Relaxed structures from a DFT study of interstitial Cu at the intrinsic stacking fault on (111) in GaAs (F-43m)

They can include metastable forms, forms that only their symmetry keeps from distorting, and reference structures, such as a clean host or a free molecule. Many lattices were held, and may come from another functional. Learned potentials proposed many of the starting structures, and made any amorphous part.

A periodic cell with the fault and a point defect at one site (96 As, 1 Cu and 96 Ga atoms, charge +1), relaxed in r2SCAN:
193
Lattice="12.0318 -6.9465 0 0 13.8931 0 0 0 26.2312" pbc="T T T"
As 6.016 -3.472 2.439
As 10.026 -3.472 2.439
As -0.001 0 2.442
As 4.01 0.001 2.44
As 8.022 0 2.441
As 2.005 3.474 2.44
As 6.016 3.474 2.44
As 10.027 3.474 2.439
As 0 6.948 2.439
As 4.01 6.948 2.441
As 8.021 6.948 2.439
As 2.005 10.421 2.439
Ga 8.021 -4.63 3.255
Ga 2.005 -1.157 3.255
Ga 6.016 -1.157 3.255
Ga 10.027 -1.157 3.255
Ga -0.001 2.317 3.255
Ga 4.011 2.316 3.255
Ga 8.022 2.317 3.254
Ga 2.005 5.79 3.255
Ga 6.017 5.79 3.255
Ga 10.026 5.789 3.255
Ga 0 9.263 3.255
Ga 4.011 9.264 3.255
As 8.021 -4.63 5.711
As 2.005 -1.158 5.71
As 6.015 -1.158 5.71
As 10.027 -1.157 5.71
As 0 2.316 5.71
As 4.01 2.316 5.71
As 8.021 2.316 5.71
As 2.005 5.789 5.71
As 6.016 5.789 5.71
As 10.026 5.789 5.711
As 0 9.263 5.711
As 4.011 9.263 5.71
Ga 10.027 -5.789 6.524
Ga 4.011 -2.315 6.523
Ga 8.022 -2.314 6.523
Ga 2.005 1.158 6.522
Ga 6.017 1.158 6.522
Ga 10.026 1.158 6.523
Ga 0 4.632 6.523
Ga 4.011 4.633 6.522
Ga 8.021 4.632 6.524
Ga 2.006 8.105 6.523
Ga 6.016 8.105 6.523
Ga 0 11.579 6.524
As 10.027 -5.79 8.981
As 8.021 -2.314 8.979
As 12.03 -2.315 8.98
As 2.004 1.157 8.979
As 6.016 1.157 8.979
As 10.025 1.158 8.98
As 4.01 4.632 8.979
As 8.021 4.631 8.98
As 2.005 8.103 8.979
As 6.016 8.103 8.98
As -0.001 11.579 8.981
As 4.01 11.575 8.98
Ga 6.017 -3.474 9.796
Ga 10.024 -3.474 9.796
Ga 0.001 0 9.802
Ga 4.011 -0.001 9.792
Ga 8.021 0.001 9.8
Ga 2.005 3.474 9.792
Ga 6.016 3.473 9.792
Ga 10.027 3.473 9.798
Ga -0.001 6.948 9.796
Ga 4.011 6.947 9.8
Ga 8.022 6.947 9.798
Ga 2.003 10.419 9.795
As 10.02 -3.476 12.268
As 0 0 12.277
As 4.011 -0.003 12.266
As 8.021 0 12.275
As 12.03 0.004 12.267
As 2.003 3.475 12.265
As 6.016 3.474 12.266
As 10.028 3.473 12.27
As 4.01 6.947 12.274
As 8.022 6.948 12.27
As 1.999 10.416 12.267
As 6.019 10.416 12.267
Ga 10.026 -5.789 13.096
Ga 8.018 -2.316 13.095
Ga 12.025 -2.314 13.071
Ga 2.011 1.161 13.077
Ga 6.011 1.16 13.079
Ga 10.025 1.159 13.095
Ga 4.01 4.627 13.079
Ga 8.022 4.631 13.081
Ga 2.003 8.102 13.094
Ga 6.017 8.102 13.095
Ga -0.001 11.577 13.096
Ga 4.009 11.569 13.069
As 11.977 -2.289 15.545
As 4.006 11.512 15.544
As 8.016 -2.315 15.565
As 6.019 1.148 15.563
As 2 1.154 15.564
As 10.024 1.161 15.565
As 4.005 4.641 15.563
As 8.046 4.644 15.556
As 12.029 4.632 15.566
As 2.003 8.099 15.565
As 6.018 8.099 15.565
As 10.026 8.101 15.566
Ga 10.005 -3.485 16.401
Ga 4.017 -0.107 16.35
Ga 8.036 -0.008 16.405
Ga 12.028 0.017 16.401
Ga 1.923 3.53 16.354
Ga 6.064 3.503 16.374
Ga 10.034 3.467 16.4
Ga 12.018 6.939 16.407
Ga 4.011 6.964 16.405
Ga 8.02 6.954 16.4
Ga 1.983 10.406 16.401
Ga 6.031 10.407 16.401
Cu 3.924 2.249 17.236
As 4.012 -0.005 18.85
As 6.017 -3.471 18.851
As 10.027 -3.474 18.851
As 8.034 -0.004 18.852
As 2.001 3.478 18.851
As 6.022 3.477 18.859
As 10.028 3.473 18.851
As 0.002 6.947 18.851
As 8.021 6.948 18.851
As 12.021 6.941 18.853
As 4.013 6.96 18.852
As 2.005 10.422 18.851
Ga 8.022 -4.63 19.678
Ga 12.021 -4.645 19.674
Ga 6.04 -1.159 19.674
Ga 10.037 -1.162 19.679
Ga 8.036 2.303 19.677
Ga 2.015 5.811 19.675
Ga 6.012 5.809 19.677
Ga 10.017 5.784 19.68
Ga 0.001 9.263 19.678
Ga 4.012 9.274 19.679
Ga 1.987 12.734 19.674
Ga 4.018 2.322 19.774
As 8.021 -4.631 22.127
As 12.03 -4.628 22.125
As 6.015 -1.16 22.125
As 10.027 -1.158 22.128
As 8.024 2.318 22.127
As 2.003 5.79 22.125
As 6.019 5.79 22.127
As 10.026 5.789 22.129
As 0 9.262 22.127
As 4.011 9.263 22.128
As 2.006 12.733 22.125
As 4.01 2.315 22.188
Ga 10.025 -5.789 22.948
Ga 4.011 -2.317 22.949
Ga 8.023 -2.317 22.948
Ga 10.03 1.157 22.949
Ga -0.001 4.633 22.949
Ga 12.031 4.63 22.948
Ga 2.005 8.107 22.948
Ga 6.017 8.108 22.949
Ga 1.985 1.146 22.958
Ga 6.036 1.147 22.958
Ga 8.023 4.632 22.95
Ga 4.011 4.654 22.958
As 10.027 -5.788 25.399
As 4.011 -2.315 25.4
As 8.021 -2.315 25.399
As 2.003 1.157 25.406
As 6.018 1.157 25.406
As 10.026 1.158 25.4
As 0 4.632 25.4
As 4.011 4.634 25.406
As 8.022 4.632 25.4
As 2.005 8.105 25.399
As 6.016 8.105 25.4
As 0 11.579 25.399
Ga 6.017 -3.472 26.218
Ga 10.026 -3.472 26.217
Ga 4.01 -0.001 26.219
Ga 8.024 -0.001 26.22
Ga 2.004 3.475 26.219
Ga 6.018 3.475 26.219
Ga 10.027 3.474 26.217
Ga 0 6.948 26.218
Ga 8.021 6.949 26.217
Ga 12.029 6.946 26.221
Ga 4.011 6.951 26.22
Ga 2.005 10.421 26.217

A periodic cell with the fault and a point defect at one site (96 As, 1 Cu and 96 Ga atoms, charge +1), relaxed in r2SCAN:
193
Lattice="12.0318 -6.9465 0 0 13.8931 0 0 0 26.2312" pbc="T T T"
As 6.016 -3.475 2.431
As 10.025 -3.474 2.43
As 4.01 -0.016 2.425
As 8.023 -0.002 2.43
As 12.03 0.001 2.431
As 1.991 3.481 2.425
As 6.028 3.481 2.425
As 10.027 3.473 2.431
As 4.01 6.949 2.43
As 8.021 6.947 2.431
As 12.028 6.945 2.43
As 2.004 10.419 2.431
Ga 8.021 -4.631 3.247
Ga 12.025 -4.636 3.244
Ga 6.023 -1.161 3.244
Ga 10.028 -1.159 3.245
Ga 4.01 2.315 3.154
Ga 8.027 2.311 3.244
Ga 2.006 5.796 3.244
Ga 6.014 5.796 3.244
Ga 10.024 5.787 3.246
Ga 0 9.262 3.247
Ga 4.01 9.265 3.246
Ga 1.998 12.732 3.245
As 8.02 -4.631 5.707
As 12.021 -4.623 5.705
As 6.014 -1.17 5.705
As 10.025 -1.157 5.705
As 4.009 2.315 5.657
As 8.031 2.323 5.705
As 1.993 5.794 5.705
As 6.027 5.793 5.705
As 10.028 5.79 5.706
As -0.001 9.262 5.707
As 4.01 9.261 5.705
As 2.006 12.723 5.706
Ga 8.026 -2.317 6.524
Ga 12.026 -2.312 6.528
Ga 1.973 1.139 6.505
Ga 6.047 1.14 6.505
Ga 10.03 1.155 6.524
Ga 8.027 4.635 6.527
Ga 12.027 4.629 6.525
Ga 4.009 4.666 6.503
Ga 2.006 8.11 6.524
Ga 6.015 8.109 6.524
Ga 10.022 8.102 6.524
Ga 4.01 11.572 6.528
Cu 4.01 2.306 8.149
As 10.016 -5.784 8.981
As 8.021 -2.328 8.981
As 12.02 -2.309 8.981
As 1.968 1.137 9.004
As 6.053 1.136 9.005
As 10.037 1.163 8.981
As 8.031 4.637 8.981
As 12.03 4.619 8.982
As 4.008 4.67 9.002
As 1.995 8.11 8.981
As 6.025 8.111 8.981
As 4.01 11.565 8.981
Ga 6.016 -3.472 9.825
Ga 10.027 -3.475 9.824
Ga 4.011 -0.037 9.844
Ga 8.092 -0.041 9.846
Ga 1.972 3.491 9.843
Ga 6.047 3.492 9.843
Ga 10.025 3.472 9.825
Ga 0.002 6.947 9.825
Ga 8.019 6.947 9.824
Ga 11.963 6.906 9.846
Ga 4.011 7.024 9.845
Ga 2.004 10.421 9.825
As 6.016 -3.472 12.286
As 10.027 -3.474 12.285
As 4.01 0 12.297
As 8.024 -0.002 12.297
As 2.004 3.474 12.297
As 6.016 3.474 12.296
As 10.025 3.473 12.286
As 0.001 6.947 12.286
As 8.02 6.947 12.286
As 12.028 6.945 12.297
As 4.01 6.951 12.297
As 2.005 10.421 12.286
Ga 10.021 -5.786 13.119
Ga 8.021 -2.322 13.119
Ga 12.026 -2.312 13.12
Ga 2.004 1.158 13.118
Ga 6.016 1.158 13.118
Ga 10.031 1.16 13.119
Ga 4.01 4.632 13.118
Ga 8.025 4.634 13.119
Ga 12.03 4.626 13.119
Ga 2 8.108 13.119
Ga 6.02 8.107 13.119
Ga 4.01 11.572 13.12
As 10.026 -5.788 15.58
As 4.011 -2.316 15.58
As 8.022 -2.316 15.58
As 2.004 1.158 15.578
As 6.017 1.158 15.578
As 10.028 1.159 15.58
As -0.001 4.632 15.58
As 4.011 4.633 15.578
As 8.022 4.632 15.58
As 2.005 8.106 15.58
As 6.017 8.105 15.58
As 0 11.577 15.58
Ga 6.017 -3.473 16.4
Ga 10.027 -3.473 16.401
Ga -0.001 0 16.399
Ga 4.011 0 16.398
Ga 8.023 0 16.398
Ga 2.005 3.475 16.398
Ga 6.017 3.474 16.398
Ga 10.027 3.474 16.4
Ga 0.001 6.948 16.4
Ga 4.011 6.949 16.399
Ga 8.022 6.948 16.4
Ga 2.006 10.421 16.401
As 0 0 18.849
As 4.01 0 18.848
As 8.021 0 18.849
As 2.005 3.473 18.849
As 6.015 3.473 18.849
As 4.01 6.947 18.849
As 6.016 -3.473 18.851
As 10.026 -3.473 18.851
As 10.026 3.473 18.85
As 0 6.947 18.851
As 8.021 6.947 18.851
As 2.005 10.42 18.851
Ga 8.021 -4.631 19.666
Ga 2.005 -1.157 19.664
Ga 6.016 -1.157 19.664
Ga 10.026 -1.158 19.665
Ga 0 2.316 19.665
Ga 4.011 2.316 19.664
Ga 8.021 2.316 19.664
Ga 2.005 5.789 19.664
Ga 6.016 5.789 19.664
Ga 10.027 5.789 19.665
Ga 0 9.262 19.665
Ga 4.011 9.262 19.665
As 8.02 -4.631 22.119
As 2.004 -1.158 22.119
As 6.015 -1.159 22.118
As 10.025 -1.158 22.119
As -0.001 2.315 22.119
As 4.01 2.315 22.118
As 8.02 2.315 22.119
As 2.004 5.788 22.118
As 6.015 5.788 22.119
As 10.026 5.789 22.119
As -0.001 9.261 22.119
As 4.01 9.261 22.119
Ga 10.026 -5.789 22.933
Ga 4.01 -2.316 22.931
Ga 8.021 -2.316 22.933
Ga 2.005 1.157 22.932
Ga 6.016 1.157 22.931
Ga 10.026 1.158 22.933
Ga -0.001 4.631 22.931
Ga 4.01 4.631 22.931
Ga 8.021 4.631 22.931
Ga 2.005 8.104 22.933
Ga 6.016 8.104 22.933
Ga 0 11.577 22.933
As 8.021 -2.316 25.389
As 12.028 -2.315 25.387
As 2.004 1.156 25.389
As 6.016 1.157 25.389
As 10.026 1.157 25.39
As 4.01 4.631 25.389
As 8.023 4.632 25.388
As 2.005 8.104 25.389
As 6.015 8.104 25.39
As 10.025 8.103 25.39
As -0.001 11.576 25.39
As 4.01 11.574 25.387
Ga 6.016 -3.474 26.202
Ga 10.026 -3.475 26.202
Ga 4.01 -0.004 26.193
Ga 8.022 -0.001 26.201
Ga 2.002 3.474 26.194
Ga 6.018 3.474 26.194
Ga 10.026 3.472 26.202
Ga 0 6.947 26.203
Ga 4.01 6.947 26.201
Ga 8.02 6.947 26.203
Ga 12.03 6.945 26.202
Ga 2.004 10.419 26.203

A periodic cell with the fault and a point defect at one site (96 As, 1 Cu and 96 Ga atoms, charge +1), relaxed in r2SCAN:
193
Lattice="12.0318 -6.9465 0 0 13.8931 0 0 0 26.2312" pbc="T T T"
As 6.019 -3.474 2.433
As 10.025 -3.47 2.428
As 0.001 0 2.43
As 4.014 0 2.43
As 8.023 0.001 2.43
As 2.008 3.475 2.43
As 6.025 3.478 2.424
As 10.031 3.474 2.43
As 0.002 6.948 2.433
As 4.013 6.947 2.43
As 8.025 6.949 2.43
As 2.008 10.417 2.428
Ga 8.024 -4.63 3.246
Ga 12.03 -4.628 3.233
Ga 6.019 -1.158 3.242
Ga 10.028 -1.156 3.244
Ga 4.021 2.321 3.225
Ga 8.027 2.317 3.241
Ga 2.007 5.791 3.242
Ga 6.021 5.793 3.24
Ga 10.028 5.789 3.244
Ga 0.003 9.264 3.246
Ga 4.014 9.262 3.244
Ga 2.008 12.731 3.233
As 8.029 -4.629 5.706
As 12.024 -4.625 5.695
As 6.022 -1.16 5.702
As 10.027 -1.153 5.703
As 4.047 2.336 5.684
As 8.033 2.319 5.699
As 2.007 5.795 5.702
As 6.026 5.796 5.699
As 10.026 5.788 5.704
As 0.006 9.267 5.706
As 4.016 9.26 5.703
As 2.007 12.725 5.695
Ga 2.033 1.174 6.395
Ga 4.018 -2.318 6.509
Ga 8.027 -2.316 6.522
Ga 6.037 1.154 6.507
Ga 10.034 1.162 6.521
Ga 0.002 4.638 6.509
Ga 8.022 4.631 6.523
Ga 12.027 4.634 6.523
Ga 4.019 4.65 6.507
Ga 2.009 8.109 6.521
Ga 6.023 8.108 6.521
Ga 10.027 8.097 6.523
As 1.963 1.132 8.878
As 8.015 -2.314 8.98
As 11.985 -2.299 8.973
As 6.038 1.158 8.965
As 10.026 1.161 8.979
As 4.022 4.65 8.965
As 8.011 4.626 8.981
As 12.018 4.625 8.983
As 2.004 8.099 8.979
As 6.018 8.102 8.979
As 10.014 8.096 8.983
As 4.001 11.529 8.972
Ga 4.071 -0.066 9.731
Ga 1.978 3.559 9.73
Ga 10.002 -3.489 9.812
Ga 8.033 -0.004 9.812
Ga 12.027 0.014 9.812
Ga 6.01 3.47 9.811
Ga 10.014 3.47 9.811
Ga 8.012 6.938 9.812
Ga 12.01 6.934 9.807
Ga 4.013 6.959 9.812
Ga 1.98 10.407 9.812
Ga 6.025 10.408 9.812
Cu 2.787 1.61 11.059
As 9.998 -3.489 12.276
As 4.055 -0.022 12.323
As 8.028 0.002 12.28
As 12.03 0.001 12.277
As 2.008 3.524 12.323
As 6.015 3.474 12.28
As 10.018 3.47 12.279
As 8.013 6.942 12.279
As 12.019 6.94 12.292
As 4.015 6.953 12.28
As 1.976 10.404 12.276
As 6.015 10.418 12.277
Ga 8.009 -2.307 13.119
Ga 11.962 -2.303 13.111
Ga 6.048 1.174 13.135
Ga 10.027 1.159 13.115
Ga 8.021 4.631 13.114
Ga 12.014 4.622 13.121
Ga 4.041 4.652 13.135
Ga 2.006 8.09 13.119
Ga 6.017 8.105 13.115
Ga 10.009 8.094 13.121
Ga 3.985 11.512 13.111
Ga 1.941 1.122 13.281
As 10.024 -5.787 15.582
As 8.023 -2.312 15.58
As 12.029 -2.313 15.573
As 6.029 1.166 15.592
As 10.03 1.161 15.578
As 4.023 4.64 15.592
As 8.023 4.633 15.577
As 2.009 8.105 15.58
As 6.019 8.107 15.578
As -0.001 11.576 15.582
As 4.011 11.575 15.573
As 2.009 1.161 15.683
Ga 6.021 -3.473 16.4
Ga 10.026 -3.472 16.404
Ga 4.043 -0.013 16.416
Ga 8.032 0.001 16.409
Ga 2.01 3.509 16.416
Ga 6.026 3.48 16.417
Ga 10.024 3.474 16.404
Ga 8.02 6.946 16.404
Ga 12.007 6.933 16.426
Ga 0.002 6.952 16.4
Ga 4.016 6.957 16.409
Ga 2.005 10.42 16.404
As 6.016 -3.472 18.851
As 10.026 -3.471 18.853
As 4.017 -0.003 18.862
As 8.024 0 18.857
As 2.005 3.481 18.862
As 6.02 3.476 18.862
As 10.026 3.474 18.854
As 0.001 6.947 18.851
As 4.012 6.95 18.857
As 8.021 6.947 18.854
As 12.027 6.945 18.869
As 2.006 10.419 18.853
Ga 8.02 -4.63 19.668
Ga 12.03 -4.627 19.673
Ga 6.023 -1.16 19.676
Ga 10.029 -1.156 19.672
Ga 4.013 2.318 19.67
Ga 8.024 2.315 19.675
Ga 2.006 5.797 19.676
Ga 6.017 5.793 19.675
Ga 10.021 5.786 19.678
Ga 0 9.262 19.668
Ga 4.012 9.265 19.672
Ga 2.007 12.733 19.673
As 8.021 -4.63 22.121
As 2.007 -1.158 22.124
As 6.018 -1.159 22.126
As 10.028 -1.157 22.124
As 0.001 2.317 22.125
As 4.011 2.316 22.123
As 8.023 2.316 22.126
As 2.006 5.792 22.126
As 6.017 5.79 22.126
As 10.026 5.789 22.127
As 0.001 9.262 22.121
As 4.011 9.264 22.124
Ga 10.026 -5.787 22.937
Ga 4.013 -2.315 22.94
Ga 8.023 -2.316 22.939
Ga 2.006 1.158 22.938
Ga 6.017 1.158 22.937
Ga 10.028 1.158 22.939
Ga 0.001 4.633 22.94
Ga 4.011 4.632 22.937
Ga 8.021 4.631 22.94
Ga 2.006 8.107 22.939
Ga 6.017 8.106 22.939
Ga 0.001 11.577 22.937
As 10.028 -5.788 25.391
As 4.012 -2.316 25.393
As 8.022 -2.316 25.392
As 2.006 1.158 25.393
As 6.017 1.158 25.391
As 10.028 1.158 25.393
As 0.001 4.632 25.394
As 4.012 4.631 25.391
As 8.024 4.632 25.392
As 2.006 8.105 25.392
As 6.017 8.105 25.393
As 0.002 11.578 25.391
Ga 6.018 -3.473 26.207
Ga 10.027 -3.472 26.204
Ga 0.001 0 26.204
Ga 4.013 0 26.204
Ga 8.023 0 26.204
Ga 2.007 3.474 26.204
Ga 6.019 3.475 26.201
Ga 10.029 3.474 26.204
Ga 0.001 6.948 26.208
Ga 4.012 6.947 26.204
Ga 8.023 6.948 26.204
Ga 2.007 10.419 26.203

A periodic cell with the fault and a point defect at one site (96 As, 1 Cu and 96 Ga atoms, charge +1), relaxed in r2SCAN:
193
Lattice="12.0318 -6.9465 0 0 13.8931 0 0 0 26.2312" pbc="T T T"
As 10.029 -3.476 2.437
As 0.003 -0.003 2.436
As 4.014 -0.004 2.435
As 8.025 -0.003 2.438
As 2.007 3.471 2.435
As 6.02 3.471 2.436
As 10.029 3.472 2.435
As 0.002 6.944 2.438
As 4.013 6.943 2.435
As 8.024 6.945 2.435
As 2.007 10.415 2.435
As 6.017 10.417 2.435
Ga 8.023 -4.633 3.249
Ga 6.019 -1.162 3.249
Ga 0.002 2.313 3.248
Ga 4.014 2.313 3.245
Ga 8.025 2.313 3.249
Ga 2.008 5.786 3.248
Ga 6.021 5.787 3.245
Ga 10.03 5.787 3.248
Ga 0.002 9.26 3.249
Ga 4.013 9.258 3.248
Ga 2.008 12.73 3.245
Ga 10.03 -1.161 3.251
As 8.024 -4.633 5.707
As 6.02 -1.163 5.706
As 10.029 -1.161 5.708
As 0.003 2.311 5.706
As 4.016 2.311 5.703
As 8.027 2.312 5.706
As 2.009 5.786 5.706
As 6.028 5.789 5.7
As 10.032 5.787 5.705
As 0.002 9.258 5.707
As 4.014 9.256 5.705
As 2.01 12.724 5.7
Ga 10.029 -5.791 6.518
Ga 8.026 -2.319 6.522
Ga 2.01 1.145 6.5
Ga 6.022 1.153 6.513
Ga 10.031 1.154 6.522
Ga 0.003 4.628 6.515
Ga 4.023 4.632 6.5
Ga 8.029 4.628 6.516
Ga 2.008 8.102 6.518
Ga 6.02 8.102 6.518
Ga 0.004 11.573 6.518
Ga 4.017 11.571 6.516
As 8.028 -2.318 8.98
As 2.014 1.126 8.959
As 6.025 1.151 8.97
As 10.031 1.152 8.98
As 0 4.63 8.977
As 4.041 4.639 8.959
As 8.034 4.629 8.973
As 2.004 8.105 8.977
As 6.022 8.102 8.977
As 10.025 8.103 8.977
As 0.004 11.573 8.976
As 4.017 11.566 8.974
Ga 2.034 3.456 9.675
Ga 6.023 -3.477 9.8
Ga 10.028 -3.479 9.804
Ga 4.028 -0.014 9.785
Ga 8.027 -0.004 9.803
Ga 6.036 3.465 9.784
Ga 10.033 3.467 9.8
Ga 0.005 6.946 9.804
Ga 8.022 6.941 9.8
Ga 12.026 6.942 9.787
Ga 4.011 6.954 9.787
Ga 2.009 10.42 9.8
As 1.954 3.501 12.171
As 6.014 -3.47 12.27
As 10.01 -3.465 12.275
As 4.019 -0.018 12.256
As 8.01 0.006 12.274
As 12.015 0.007 12.275
As 6.034 3.473 12.255
As 10.022 3.471 12.271
As 8.012 6.945 12.271
As 11.983 6.93 12.264
As 4 6.995 12.264
As 2.001 10.426 12.271
Ga 1.975 1.072 13.028
Ga 4.069 4.699 13.027
Ga 9.999 -5.774 13.105
Ga 8.007 -2.306 13.106
Ga 12.004 -2.302 13.102
Ga 6.006 1.161 13.104
Ga 10.011 1.163 13.106
Ga 8.029 4.635 13.106
Ga 12.023 4.618 13.106
Ga 1.977 8.117 13.105
Ga 6.022 8.116 13.105
Ga 4.009 11.565 13.106
Cu 2.792 3.021 14.346
As 8.013 -2.31 15.573
As 12.018 -2.308 15.587
As 2.008 1.11 15.618
As 6.017 1.157 15.571
As 10.018 1.163 15.573
As 8.026 4.63 15.573
As 12.028 4.632 15.571
As 4.054 4.653 15.618
As 1.976 8.124 15.568
As 6.013 8.107 15.571
As 9.995 8.12 15.568
As 4.014 11.573 15.573
Ga 6.017 -3.473 16.403
Ga 10.008 -3.465 16.409
Ga 4.043 -0.019 16.422
Ga 8.023 0 16.403
Ga 12.016 0.012 16.409
Ga 6.049 3.455 16.422
Ga 10.027 3.473 16.404
Ga 8.006 6.939 16.406
Ga 11.96 6.938 16.4
Ga 3.983 7.013 16.399
Ga 2.005 10.436 16.406
Ga 1.943 3.511 16.566
As 0.001 -0.001 18.85
As 4.011 6.946 18.849
As 6.018 -3.475 18.854
As 10.022 -3.471 18.857
As 4.019 -0.01 18.866
As 8.022 0 18.854
As 12.027 0.003 18.858
As 6.029 3.471 18.867
As 10.028 3.472 18.854
As 8.021 6.946 18.854
As 2.006 10.42 18.854
As 2.011 3.47 18.958
Ga 12.006 -4.644 19.695
Ga 6.026 -1.164 19.683
Ga 10.024 -1.157 19.679
Ga 4.044 2.296 19.696
Ga 8.032 2.31 19.684
Ga 2.003 5.818 19.695
Ga 6.019 5.79 19.675
Ga 10.025 5.786 19.674
Ga 0.001 9.266 19.677
Ga 4.013 9.265 19.674
Ga 8.018 9.26 19.677
Ga 2.006 12.732 19.675
As 12.027 -4.635 22.141
As 6.02 -1.161 22.132
As 10.026 -1.158 22.129
As 4.017 2.312 22.141
As 8.025 2.312 22.132
As 2.006 5.794 22.141
As 6.016 5.789 22.125
As 10.027 5.788 22.125
As 0.001 9.262 22.128
As 4.011 9.261 22.125
As 8.021 9.26 22.128
As 2.004 12.734 22.126
Ga 4.011 -2.317 22.943
Ga 8.023 -2.319 22.948
Ga 12.03 -2.314 22.947
Ga 2.006 1.154 22.947
Ga 10.03 1.157 22.949
Ga 4.014 4.632 22.948
Ga 8.022 4.63 22.943
Ga 6.016 8.104 22.945
Ga 0 11.577 22.945
Ga 6.023 1.153 22.953
Ga 2.006 8.11 22.951
Ga 10.022 8.1 22.952
As 8.023 -2.318 25.399
As 2.007 1.155 25.399
As 6.02 1.155 25.402
As 10.029 1.156 25.4
As 0 4.63 25.399
As 4.013 4.629 25.399
As 8.023 4.63 25.396
As 2.007 8.105 25.401
As 6.017 8.103 25.397
As 10.026 8.102 25.401
As 0.001 11.577 25.397
As 4.011 11.576 25.395
Ga 10.027 -3.475 26.214
Ga 0.001 -0.002 26.213
Ga 4.013 -0.003 26.212
Ga 8.025 -0.003 26.215
Ga 2.007 3.472 26.212
Ga 6.019 3.472 26.213
Ga 10.028 3.472 26.212
Ga 0.002 6.945 26.215
Ga 4.012 6.945 26.212
Ga 8.021 6.945 26.213
Ga 2.006 10.419 26.213
Ga 6.016 10.418 26.212
